Relaxed point defects in Al10Ge2O19 (Cmc21)

Each is one defect in a periodic cell, named by the atoms that it adds and removes. Nearby atoms may have rearranged, and its site needn't be the most stable one. Unless it was free, the lattice is the bulk crystal's, which may come from another functional.

One Ge vacancy (Al40Ge7O76, charge -4), loosely relaxed in r2SCAN:
123
Lattice="5.8657 0 7.7546 -5.8657 0 7.7546 2.9329 -15.2528 0" pbc="T T T"
O 0.017 -0.813 0.83
O 2.935 -13.066 1.017
Al 1.488 -9.521 1.56
O 2.934 -10.74 1.874
O 0.001 -2.944 2.095
Al 2.935 -12.297 2.673
O -1.489 -0.944 3.027
O 1.481 -0.945 3.045
O 1.383 -8.671 3.067
O 1.479 -12.481 3.572
O 4.39 -12.496 3.571
O -1.438 -4.655 3.742
Ge 0.036 -3.636 3.714
O 1.496 -4.624 3.798
Al -0.005 -0.718 3.896
Al 0.091 -8.373 4.043
Al 2.934 -0.844 4.035
O 5.877 -14.453 4.638
O -0.012 -14.416 4.616
O 2.928 -14.44 4.664
O 2.936 -6.59 4.734
O -0.018 -6.836 4.93
O -0.016 -2.252 4.918
Al 1.425 -13.413 5.213
Al 4.443 -13.432 5.212
O 2.925 -2.058 5.237
O -2.928 -2.007 5.218
Al -1.497 -5.666 5.38
Al 1.572 -5.704 5.373
Al 4.296 -5.701 5.376
O -0.042 -9.213 5.694
O 5.908 -9.217 5.694
O 0.015 -12.262 5.806
O 5.85 -12.275 5.807
O 2.934 -12.309 5.896
O 0.004 -4.629 5.87
O -2.932 -4.702 6.03
O 2.929 -4.745 6.385
Al -0.008 -10.768 6.623
Al 5.874 -10.776 6.618
Al -2.931 -3.005 6.594
Al -0.01 -3.025 6.582
Al 2.928 -2.986 6.66
Ge -0.05 -7.743 6.835
Ge 5.914 -7.745 6.835
O -1.443 -14.343 6.871
O 1.461 -14.315 6.87
O 4.398 -14.32 6.879
O 7.316 -14.346 6.88
O -1.54 -6.778 6.914
O 1.41 -6.729 7.022
O 4.455 -6.729 7.023
Ge 2.933 -11.6 7.497
O -4.42 -2.81 7.507
O -1.44 -2.798 7.507
O 1.405 -2.755 7.516
O 4.451 -2.769 7.517
Ge -2.932 -11.599 7.642
O -1.438 -10.638 7.622
O 7.303 -10.641 7.62
O 1.506 -10.544 7.556
O 4.364 -10.549 7.558
Al -2.926 -14.564 7.75
Al 2.926 -14.526 7.778
Al 0.005 -14.494 7.851
Al 5.86 -14.489 7.852
Al 2.932 -6.713 7.896
Al -2.932 -6.921 8.072
O 0.009 -8.593 8.4
O 5.857 -8.593 8.401
O -2.933 -8.576 8.544
O -2.929 -0.85 8.502
O 2.93 -0.85 8.498
O -0.016 -0.776 8.609
O 2.93 -12.937 8.739
O 2.933 -8.316 8.782
O 0.034 -13.299 9.052
O 5.831 -13.307 9.065
Al 1.484 -1.825 9.141
Al 4.377 -1.832 9.137
Al 1.402 -9.571 9.232
Al 4.462 -9.572 9.232
O -2.927 -5.695 9.203
Al -4.344 -1.863 9.154
Al -1.519 -1.857 9.159
Al -1.49 -9.519 9.316
O 2.93 -5.977 9.57
O 2.931 -10.564 9.726
O 2.93 -2.977 9.717
O -2.932 -2.945 9.804
O -0.001 -2.939 9.844
O 0.057 -10.608 9.855
O 5.808 -10.607 9.855
Al 0.014 -12.28 10.4
Al 5.85 -12.277 10.406
Al 2.929 -12.184 10.423
Al -2.93 -4.57 10.45
Al 2.931 -4.455 10.55
Ge 2.933 -7.514 10.673
O -1.384 -8.672 10.823
O 1.43 -8.474 10.821
O 4.435 -8.475 10.823
O -1.476 -0.95 10.808
O 1.483 -0.949 10.791
O 1.501 -12.468 11.346
O 4.357 -12.452 11.347
O 1.436 -4.649 11.5
Ge -0.036 -3.626 11.467
O -1.493 -4.618 11.556
Al 0.004 -0.707 11.666
Al -0.091 -8.373 11.798
Al 2.931 -0.797 11.775
O 2.932 -6.638 12.247
O 2.938 -14.436 12.445
O 0.02 -6.838 12.687
O 0.014 -2.251 12.681
Al 1.44 -13.414 12.997
Al 4.423 -13.396 12.998
Al 1.496 -5.664 13.138
O -0.005 -4.632 13.631
O 2.932 -12.319 13.752
Al 0.007 -3.029 14.345
O 1.539 -6.778 14.671

One Ge vacancy (Al40Ge7O76, charge -3, atomic moments summing to 0.9 μB), loosely relaxed in r2SCAN:
123
Lattice="5.8657 0 7.7546 -5.8657 0 7.7546 2.9329 -15.2528 0" pbc="T T T"
O 0.006 -0.823 0.798
O 2.934 -13.053 1.02
Al 1.495 -9.52 1.587
O 2.934 -10.721 1.91
O 0.011 -2.956 2.067
Al 2.934 -12.295 2.681
O -1.484 -0.949 3.008
O 1.475 -0.93 3.021
O 1.393 -8.67 3.125
O 1.482 -12.484 3.58
O 4.388 -12.5 3.578
O -1.433 -4.661 3.737
Ge 0.04 -3.638 3.684
O 1.5 -4.653 3.779
Al -0.006 -0.715 3.885
Al 2.934 -0.835 4.005
Al 0.059 -8.395 4.076
O 5.876 -14.456 4.636
O -0.011 -14.422 4.614
O 2.927 -14.446 4.671
O 2.939 -6.671 4.802
O -0.015 -6.835 4.919
O -0.002 -2.267 4.894
Al 1.426 -13.418 5.215
Al 4.442 -13.435 5.215
O 2.928 -2.085 5.176
O -2.927 -2.028 5.176
Al -1.501 -5.663 5.38
Al 1.498 -5.698 5.361
Al 4.372 -5.692 5.365
O -0.052 -9.213 5.729
O 5.915 -9.215 5.726
O 0.011 -12.262 5.807
O 5.853 -12.272 5.806
O 2.933 -12.296 5.901
O -0.001 -4.634 5.874
O -2.931 -4.708 6.037
O 2.93 -4.79 6.259
Al -0.013 -10.785 6.647
Al 5.879 -10.791 6.642
Al -2.93 -2.996 6.569
Al -0.01 -3.016 6.569
Al 2.929 -3.005 6.598
O -1.447 -14.327 6.872
O 1.462 -14.304 6.872
O 4.403 -14.311 6.878
O 7.315 -14.333 6.879
Ge -0.052 -7.752 6.871
Ge 5.916 -7.754 6.873
O -1.536 -6.78 6.92
O 1.428 -6.746 7.003
O 4.438 -6.745 7.004
Ge 2.933 -11.608 7.509
O -4.416 -2.795 7.486
O -1.444 -2.786 7.485
O 1.426 -2.79 7.488
O 4.432 -2.802 7.488
Ge -2.933 -11.6 7.637
O -1.444 -10.62 7.649
O 1.496 -10.551 7.59
O 4.371 -10.555 7.589
O 7.309 -10.623 7.646
Al -2.929 -14.556 7.747
Al 0.005 -14.46 7.848
Al 2.93 -14.528 7.768
Al 5.861 -14.475 7.854
Al 2.933 -6.758 7.916
Al -2.933 -6.901 8.073
O 0.005 -8.574 8.447
O 5.857 -8.575 8.448
O -2.93 -0.82 8.491
O 2.93 -0.846 8.485
O -2.935 -8.544 8.601
O -0.005 -0.793 8.574
O 2.932 -12.947 8.746
O 2.932 -8.333 8.802
O 5.835 -13.269 9.049
O 0.032 -13.237 9.027
Al -4.348 -1.837 9.127
Al -1.515 -1.831 9.132
Al 1.492 -1.83 9.118
Al 4.371 -1.836 9.114
O -2.925 -5.701 9.233
Al 1.406 -9.581 9.256
Al 4.457 -9.585 9.256
Al -1.501 -9.515 9.34
O 2.93 -5.987 9.57
O 2.929 -10.575 9.748
O 2.932 -2.983 9.7
O -0.01 -2.951 9.818
O -2.932 -2.913 9.778
O 0.032 -10.571 9.915
O 5.828 -10.581 9.905
Al 0.008 -12.273 10.415
Al 5.856 -12.278 10.42
Al 2.93 -12.204 10.43
Al -2.93 -4.514 10.418
Al 2.932 -4.451 10.547
Ge 2.933 -7.513 10.689
O 1.436 -8.48 10.84
O 4.426 -8.486 10.843
O 1.481 -0.952 10.771
O -1.47 -0.933 10.783
O -1.4 -8.664 10.881
O 1.497 -12.469 11.347
O 4.362 -12.454 11.35
Ge -0.037 -3.626 11.439
O 1.432 -4.654 11.496
O -1.495 -4.645 11.537
Al 0.007 -0.702 11.651
Al -0.061 -8.393 11.83
Al 2.932 -0.797 11.753
O 2.932 -6.64 12.259
O 2.938 -14.436 12.444
O 0.017 -6.835 12.675
O 0.001 -2.261 12.656
Al 1.438 -13.417 12.996
Al 4.424 -13.4 12.996
Al 1.5 -5.661 13.138
O 0.001 -4.632 13.635
O 2.932 -12.302 13.746
Al 0.009 -3.015 14.33
O 1.534 -6.78 14.678

O in place of one Al atom (Al39Ge8O77, charge -4, atomic moments summing to 0.8 μB), loosely relaxed in r2SCAN:
124
Lattice="5.8657 0 7.7546 -5.8657 0 7.7546 2.9329 -15.2528 0" pbc="T T T"
O 0.024 -0.835 0.817
O 2.944 -13.091 0.984
Al 1.456 -9.603 1.543
O 2.942 -10.782 1.911
O 0.022 -2.973 2.073
Al 2.951 -12.372 2.655
Ge 2.952 -7.481 2.761
O 1.506 -0.954 3.021
O -1.461 -0.916 2.984
O 1.478 -8.569 3.142
O 1.513 -12.491 3.584
O 4.396 -12.524 3.575
O -1.441 -4.684 3.719
Ge 0.033 -3.67 3.704
O 1.533 -4.607 3.775
Al 0.014 -0.733 3.878
Al 2.983 -0.863 3.994
Al 0.037 -8.374 4.088
O 2.961 -6.72 4.503
O 5.887 -14.48 4.622
O 0.008 -14.386 4.584
O 2.946 -14.457 4.67
O 0.055 -6.776 4.75
O 0.011 -2.267 4.883
Al 4.466 -13.462 5.214
Al 1.443 -13.415 5.215
O 2.974 -2.091 5.186
O -2.875 -1.937 5.172
Al 1.543 -5.726 5.304
Al 4.398 -5.74 5.294
Al -1.495 -5.678 5.412
O 5.779 -9.399 5.538
O 0.009 -9.194 5.716
O 5.87 -12.328 5.819
O 0.017 -12.24 5.796
O 0.037 -4.627 5.824
O 2.952 -12.293 5.907
O -2.936 -4.658 5.955
O 2.97 -4.85 6.164
Al -2.959 -2.959 6.521
Al -0.003 -10.763 6.632
Al 5.862 -10.803 6.572
Al 3.032 -3.073 6.572
Al 0.029 -3.027 6.566
O -1.43 -14.32 6.847
O -1.48 -6.769 6.848
O 1.47 -14.28 6.867
O 4.424 -14.311 6.88
O 7.335 -14.344 6.858
Ge -0.067 -7.715 6.911
O 4.409 -6.907 6.867
O 1.511 -6.838 6.915
Ge 6.064 -7.734 7.005
Al 5.956 -3.838 7.402
O -1.439 -2.802 7.441
Ge 2.948 -11.635 7.531
O 1.497 -2.852 7.462
O -4.378 -2.833 7.544
Ge -2.946 -11.634 7.614
O -1.475 -10.593 7.612
O 1.497 -10.586 7.609
O 4.411 -10.618 7.641
O 7.301 -10.619 7.629
O 4.447 -3.001 7.63
Al -2.911 -14.617 7.7
Al 2.944 -14.554 7.741
Al 0.013 -14.455 7.84
Al 5.888 -14.489 7.847
Al 2.99 -6.839 7.889
O 6.316 -5.336 8.31
O 0.021 -8.617 8.445
O 2.971 -0.879 8.423
O -2.906 -0.818 8.466
O 0.021 -0.839 8.48
O 5.84 -8.599 8.58
O 2.942 -12.992 8.754
O 2.948 -8.386 8.818
O -2.957 -8.516 8.911
O 5.876 -13.273 9.047
O 0.016 -13.198 8.994
Al -1.471 -1.859 9.097
Al 1.51 -1.862 9.092
Al -4.311 -1.826 9.114
Al 4.379 -1.848 9.116
Al -1.47 -9.579 9.264
Al 1.422 -9.605 9.259
Al 4.455 -9.625 9.287
O -2.8 -5.978 9.645
O 2.941 -6.024 9.55
O -2.889 -2.934 9.745
O 2.927 -10.626 9.752
O 0.014 -2.932 9.817
O 2.927 -2.95 9.764
O 5.869 -10.572 10.01
O -0.002 -10.548 9.951
Al 0.004 -12.272 10.409
Al 2.932 -12.258 10.435
Al 5.877 -12.309 10.439
Al -2.878 -4.48 10.476
Al 2.924 -4.458 10.535
Ge 2.927 -7.511 10.712
O -1.464 -0.863 10.7
O 1.514 -0.823 10.663
O -1.418 -8.516 10.827
O 1.441 -8.515 10.821
O 4.407 -8.53 10.884
O 1.484 -12.463 11.338
O 4.374 -12.437 11.346
O -1.455 -4.586 11.544
O 1.431 -4.632 11.458
Ge -0.012 -3.526 11.521
Al 0.032 -0.681 11.583
Al 2.933 -0.763 11.704
Al -0.016 -8.399 11.861
O 2.895 -6.663 12.286
O 2.949 -14.399 12.387
O 0.079 -6.782 12.529
O 0.067 -2.135 12.564
Al 1.441 -13.442 12.976
Al 4.433 -13.4 12.976
Al 1.474 -5.579 13.089
O -0.026 -4.59 13.561
O 2.933 -12.293 13.72
O 1.211 -6.22 15.104

O in place of one Ge atom (Al40Ge7O77, charge -1, atomic moments summing to 0.9 μB), loosely relaxed in r2SCAN:
124
Lattice="5.8657 0 7.7546 -5.8657 0 7.7546 2.9329 -15.2528 0" pbc="T T T"
O -0.01 -0.826 0.766
O 2.951 -13.033 1.017
Al 1.541 -9.541 1.519
O 2.93 -10.685 1.962
O 0.005 -2.967 2.017
Al 2.946 -12.288 2.68
O -1.479 -0.95 2.991
O 1.458 -0.912 2.991
O 1.582 -8.573 3.297
O 2.526 -7.379 3.365
O 1.504 -12.483 3.594
O 4.387 -12.504 3.585
Ge 0.023 -3.64 3.627
O -1.447 -4.672 3.733
O 1.469 -4.697 3.751
Al -0.01 -0.718 3.882
Al 2.928 -0.832 3.966
Al -0.007 -8.465 4.108
O 5.876 -14.46 4.632
O 0 -14.439 4.613
O 2.933 -14.458 4.697
O 2.735 -6.933 4.692
O -0.027 -6.881 4.915
O 0 -2.299 4.862
O -2.938 -2.073 5.118
O 2.921 -2.123 5.094
Al 1.435 -13.431 5.216
Al 4.444 -13.441 5.224
Al -1.525 -5.659 5.383
Al 1.417 -5.672 5.377
Al 4.406 -5.661 5.377
O -0.032 -9.25 5.735
O 0.02 -12.27 5.808
O 5.864 -12.265 5.787
O 5.911 -9.224 5.77
O 2.955 -12.264 5.899
O -0.029 -4.661 5.908
O 2.919 -4.835 6.108
O -2.949 -4.724 6.055
Al -2.942 -2.993 6.541
Al 2.92 -3.03 6.519
Al -0.019 -3.011 6.553
Al 0.008 -10.818 6.676
Al 5.881 -10.822 6.666
O -1.451 -14.291 6.871
O 1.469 -14.272 6.88
O 4.415 -14.258 6.907
O 7.314 -14.28 6.896
Ge -0.05 -7.764 6.872
Ge 5.892 -7.761 6.899
O -1.545 -6.815 6.903
O 4.364 -6.806 6.942
O 1.438 -6.763 6.986
O 1.443 -2.793 7.444
O 4.395 -2.796 7.446
Ge 2.962 -11.63 7.522
O -4.423 -2.767 7.455
O -1.46 -2.76 7.455
Ge -2.933 -11.637 7.59
O 1.514 -10.573 7.632
Al -2.928 -14.554 7.739
O -1.456 -10.627 7.651
O 4.415 -10.578 7.678
O 7.314 -10.629 7.678
Al 2.935 -14.53 7.766
Al 0.005 -14.428 7.831
Al 5.869 -14.384 7.895
Al 2.909 -6.8 7.947
Al -2.94 -6.864 8.037
O 0.007 -8.591 8.45
O 5.883 -8.549 8.503
O -2.937 -0.781 8.482
O 0 -0.805 8.539
O 2.925 -0.771 8.507
O -2.939 -8.496 8.655
O 2.932 -12.953 8.768
O 2.937 -8.357 8.813
O 0.026 -13.193 9.02
O 5.863 -13.06 8.996
Al -4.363 -1.815 9.1
Al -1.517 -1.814 9.102
Al 1.497 -1.813 9.084
Al 4.352 -1.816 9.081
O -2.921 -5.66 9.192
Al -1.495 -9.557 9.274
Al 1.442 -9.592 9.266
Al 4.455 -9.57 9.3
O 2.915 -5.989 9.574
O 2.921 -2.969 9.67
O 2.957 -10.569 9.806
O -0.036 -2.968 9.774
O -2.944 -2.883 9.755
O 0.022 -10.566 9.935
O 5.929 -10.382 10.143
Al 2.946 -12.218 10.445
Al -2.954 -4.474 10.386
Al 0.012 -12.294 10.456
Al 5.89 -12.2 10.462
Al 2.914 -4.419 10.545
Ge 2.913 -7.48 10.708
O -1.468 -0.915 10.75
O 1.445 -8.492 10.849
O 4.426 -8.433 10.837
O 1.468 -0.955 10.751
O -1.338 -8.817 10.901
O 1.507 -12.472 11.35
O 4.392 -12.436 11.351
Ge -0.066 -3.638 11.386
O -1.515 -4.705 11.513
O 1.411 -4.658 11.492
Al 0 -0.708 11.638
Al 2.928 -0.81 11.726
Al -0.005 -8.43 11.873
O 2.907 -6.649 12.283
O 2.946 -14.441 12.441
O -0.037 -6.845 12.648
O -0.026 -2.294 12.62
Al 1.44 -13.429 12.988
Al 4.439 -13.414 12.979
Al 1.482 -5.646 13.137
O 2.931 -12.276 13.7
O -0.013 -4.652 13.67
Al -0.006 -3.002 14.314
O 1.505 -6.791 14.666

Ge in place of one O atom (Al40Ge9O75, charge +1, atomic moments summing to 0.5 μB), loosely relaxed in r2SCAN:
124
Lattice="5.8657 0 7.7546 -5.8657 0 7.7546 2.9329 -15.2528 0" pbc="T T T"
O 0.013 -0.807 0.784
O 2.949 -13.018 1.012
Al 1.492 -9.585 1.524
O 2.945 -10.659 2.003
O -0.014 -2.953 2.033
Al 2.942 -12.277 2.689
Ge 2.946 -7.227 2.924
O -1.484 -0.992 2.997
O 1.463 -0.988 3.041
O 1.53 -8.464 3.063
O 1.501 -12.502 3.598
O 4.387 -12.517 3.594
O -1.462 -4.701 3.732
Ge -0.065 -3.62 3.664
Al 2.947 -3.613 3.743
O 1.449 -4.569 3.855
Al -0.037 -0.708 3.902
Al 2.935 -0.743 3.941
Al 0.09 -8.467 4.05
O 0.002 -14.455 4.604
O 2.94 -14.46 4.692
O 5.881 -14.47 4.664
O 2.951 -6.667 4.68
O 0.043 -6.889 4.922
O -0.034 -2.28 4.894
O 2.928 -2.287 4.904
O -2.982 -2.065 5.122
Al 1.429 -13.437 5.226
Al 4.431 -13.415 5.239
Al -1.485 -5.71 5.382
Al 1.503 -5.702 5.42
Al 4.4 -5.696 5.416
O 0.05 -9.26 5.705
O 5.829 -9.26 5.703
O 0.015 -12.306 5.821
O 5.865 -12.294 5.814
O 2.937 -12.31 5.934
O -0.016 -4.677 5.922
O -2.929 -4.749 6.046
O 2.951 -4.67 6.071
Al -2.896 -3.019 6.488
Al -0.018 -3.044 6.559
Al 2.948 -2.961 6.571
Al 0.018 -10.833 6.657
Al 5.866 -10.831 6.666
O -1.437 -14.368 6.868
O 1.454 -14.353 6.877
O 4.42 -14.322 6.88
O 7.32 -14.334 6.876
Ge 0.024 -7.794 6.853
Ge 5.872 -7.804 6.855
O -1.468 -6.803 6.933
O 1.503 -6.76 6.999
O 4.393 -6.772 6.995
O 1.445 -2.684 7.384
O 4.458 -2.689 7.383
O -4.364 -2.921 7.542
O -1.463 -2.798 7.474
Ge -2.924 -11.635 7.573
Ge 2.943 -11.647 7.553
Al -2.926 -14.527 7.736
Al 2.939 -14.523 7.748
O -1.437 -10.648 7.653
O 1.486 -10.618 7.661
O 4.398 -10.612 7.666
O 7.325 -10.639 7.655
Al 0.007 -14.462 7.865
Al 5.872 -14.395 7.872
Al -2.901 -6.941 7.96
Al 2.949 -6.902 7.988
O 0.025 -8.604 8.438
O 5.867 -8.605 8.443
O -2.931 -0.867 8.538
O 2.941 -0.792 8.486
O -2.915 -8.56 8.572
O 0.008 -0.787 8.565
O 2.932 -12.995 8.772
O 2.943 -8.439 8.826
Ge -3.953 -4.672 8.861
O 0.016 -13.241 9.049
O 5.864 -13.13 9.007
Al -1.431 -1.805 9.045
Al 1.519 -1.804 9.067
Al 4.355 -1.801 9.077
Al -4.412 -1.742 9.125
Al -1.466 -9.589 9.271
Al 1.434 -9.635 9.288
Al 4.452 -9.631 9.296
O 2.942 -6.064 9.59
O 2.942 -3.025 9.599
O 0.018 -2.995 9.711
O 2.941 -10.621 9.809
O -3.068 -3.159 9.774
O -0.01 -10.505 10.036
O 5.896 -10.478 10.07
Al 0.003 -12.268 10.439
Al 2.939 -12.262 10.457
Al 5.879 -12.249 10.457
Al 2.941 -4.485 10.475
Ge 2.941 -7.55 10.743
O 1.474 -1.012 10.742
O -1.502 -8.465 10.812
O 1.426 -8.492 10.848
O 4.457 -8.483 10.849
O -1.482 -1.101 10.779
Ge 0.076 -3.617 11.341
O 1.489 -12.496 11.354
O 4.385 -12.487 11.358
O 1.469 -4.698 11.481
O -1.425 -4.558 11.594
Al 0.018 -0.73 11.634
Al 2.922 -0.805 11.722
Al -0.069 -8.458 11.808
O 2.947 -6.694 12.308
O 2.926 -14.472 12.418
O 0.037 -2.314 12.628
O -0.02 -6.881 12.659
Al 1.449 -13.41 12.999
Al 4.446 -13.435 12.983
Al 1.504 -5.721 13.121
O 2.945 -12.331 13.708
O 0.05 -4.712 13.732
Al 0.044 -3.057 14.29
O 1.528 -6.866 14.649

Ge in place of one O atom (Al40Ge9O75, charge -3, atomic moments summing to 0.4 μB), loosely relaxed in r2SCAN:
124
Lattice="5.8657 0 7.7546 -5.8657 0 7.7546 2.9329 -15.2528 0" pbc="T T T"
O -0.013 -0.787 0.801
O 2.91 -13.027 1.005
Al 1.461 -9.582 1.544
O 2.932 -10.718 1.953
O -0.022 -2.947 2.012
Al 2.951 -12.314 2.682
O -1.501 -0.982 3.015
O 1.388 -0.851 3.008
Ge 2.966 -7.317 3.087
O 1.607 -8.606 3.191
Al 2.923 -3.759 3.438
O 1.508 -12.516 3.6
O 4.396 -12.543 3.594
Ge -0.075 -3.579 3.636
O -1.466 -4.667 3.753
Al 2.924 -0.838 3.855
Al -0.056 -0.703 3.924
Al 0.086 -8.467 4.031
O 1.386 -4.514 3.985
O -0.005 -14.453 4.638
O 5.863 -14.568 4.68
O 2.911 -14.457 4.725
O 2.952 -6.714 4.816
O 2.908 -2.369 4.811
O 0.086 -6.881 4.877
O -0.054 -2.276 4.914
O -2.929 -2.111 5.143
Al 4.451 -13.472 5.25
Al 1.434 -13.42 5.239
Al -1.529 -5.704 5.377
Al 1.49 -5.674 5.475
Al 4.429 -5.704 5.495
O 0.058 -9.284 5.666
O 0.016 -12.276 5.8
O 5.85 -12.422 5.904
O 2.965 -12.296 5.926
O -0.086 -4.73 6.05
O -2.96 -4.786 6.068
O 2.9 -4.729 6.22
Al 5.896 -10.759 6.395
Al 2.919 -2.988 6.483
Al -2.947 -3.063 6.553
Al -0.061 -3.059 6.589
Al 0.022 -10.816 6.663
O -1.569 -7.007 6.723
Ge 0.011 -7.801 6.786
O 4.394 -14.36 6.898
O 7.315 -14.38 6.883
O -1.45 -14.284 6.885
O 1.458 -14.266 6.897
Ge 5.716 -8.016 6.96
O 1.46 -6.77 7.036
O 4.469 -6.574 7.144
O 1.433 -2.66 7.363
O 4.403 -2.656 7.356
Ge 3.013 -11.599 7.534
O -1.491 -2.753 7.505
O -4.394 -2.739 7.504
Ge -2.991 -11.597 7.59
O -1.464 -10.658 7.604
O 1.536 -10.58 7.598
O 4.475 -10.582 7.619
O 7.238 -10.63 7.63
Al -2.932 -14.531 7.742
Al 2.924 -14.508 7.78
Al -3.016 -7.108 7.763
Al 5.86 -14.417 7.866
Al -0.001 -14.347 7.864
Al 2.969 -6.796 7.964
O 0 -8.627 8.358
O 2.922 -0.791 8.516
O -2.934 -0.7 8.504
O -2.948 -8.648 8.552
O -0.002 -0.774 8.571
O 2.952 -12.954 8.766
O 5.902 -8.472 8.768
O 3.005 -8.381 8.786
O 0.009 -13.1 9.012
O 5.85 -13.215 9.064
Al 1.496 -1.805 9.086
Al 4.348 -1.804 9.073
Al -4.363 -1.723 9.093
Al -1.51 -1.73 9.103
Al -1.479 -9.586 9.232
Al 1.434 -9.584 9.228
Al 4.501 -9.596 9.302
Ge -2.922 -5.452 9.369
O 2.916 -6.011 9.588
O 2.93 -3.01 9.622
O 2.948 -10.592 9.765
O 0.005 -2.936 9.792
O 0.001 -10.508 9.892
O -2.944 -2.638 9.888
O 5.885 -10.535 10.098
Al 0.003 -12.191 10.449
Al 2.921 -12.223 10.45
Al 5.87 -12.281 10.471
Al 2.92 -4.463 10.516
O 1.388 -8.399 10.69
Ge 2.929 -7.529 10.692
O -1.501 -8.527 10.786
O 1.491 -0.972 10.77
O -1.408 -0.845 10.764
O 4.394 -8.538 10.934
O 1.48 -12.526 11.347
O 4.36 -12.473 11.364
Ge 0.058 -3.579 11.426
O 1.468 -4.635 11.512
Al 0.041 -0.684 11.672
Al -0.041 -8.456 11.8
O -1.422 -4.48 11.76
Al 2.927 -0.827 11.771
O 2.92 -6.645 12.235
O 2.952 -14.438 12.473
O -0.075 -6.791 12.46
O 0.212 -9.889 12.687
O 0.037 -2.236 12.673
Al 1.415 -13.457 13.009
Al 4.424 -13.404 13.001
Al 1.425 -5.773 13.132
O 2.898 -12.311 13.724
O 0.075 -4.669 13.755
Al 0.039 -3.029 14.339
O 1.431 -6.981 14.525
